Relaxed crystal structures

Pd2CdIn2 (P-3m1), relaxed in PBEsol:
{"group": "P-3m1", "cell": {"a": 4.524, "c": 5.477}, "sites": [["Cd", "1a", 0, 0, 0], ["Pd", "2d", "1/3", "2/3", 0.1562], ["In", "2d", "1/3", "2/3", 0.6531]]}

SrPd2Tl2 (I4/mmm), relaxed in PBEsol:
{"group": "I4/mmm", "cell": {"a": 4.926, "c": 10.118}, "sites": [["Sr", "2a", 0, 0, 0], ["Pd", "4d", 0, 0.5, 0.25], ["Tl", "4e", 0, 0, 0.3559]]}

SrPd2In2 (I4/mmm), relaxed in r2SCAN:
{"group": "I4/mmm", "cell": {"a": 4.875, "c": 10.135}, "sites": [["Sr", "2a", 0, 0, 0], ["Pd", "4d", 0, 0.5, 0.25], ["In", "4e", 0, 0, 0.3558]]}

SrPd2In2 (P4/nmm), relaxed in PBEsol:
{"group": "P4/nmm", "origin": 2, "cell": {"a": 4.714, "c": 10.33}, "sites": [["Sr", "2c", 0.25, 0.25, 0.2632], ["In", "2a", 0.75, 0.25, 0], ["Pd", "2c", 0.25, 0.25, 0.8736], ["Pd", "2b", 0.75, 0.25, 0.5], ["In", "2c", 0.25, 0.25, 0.62]]}
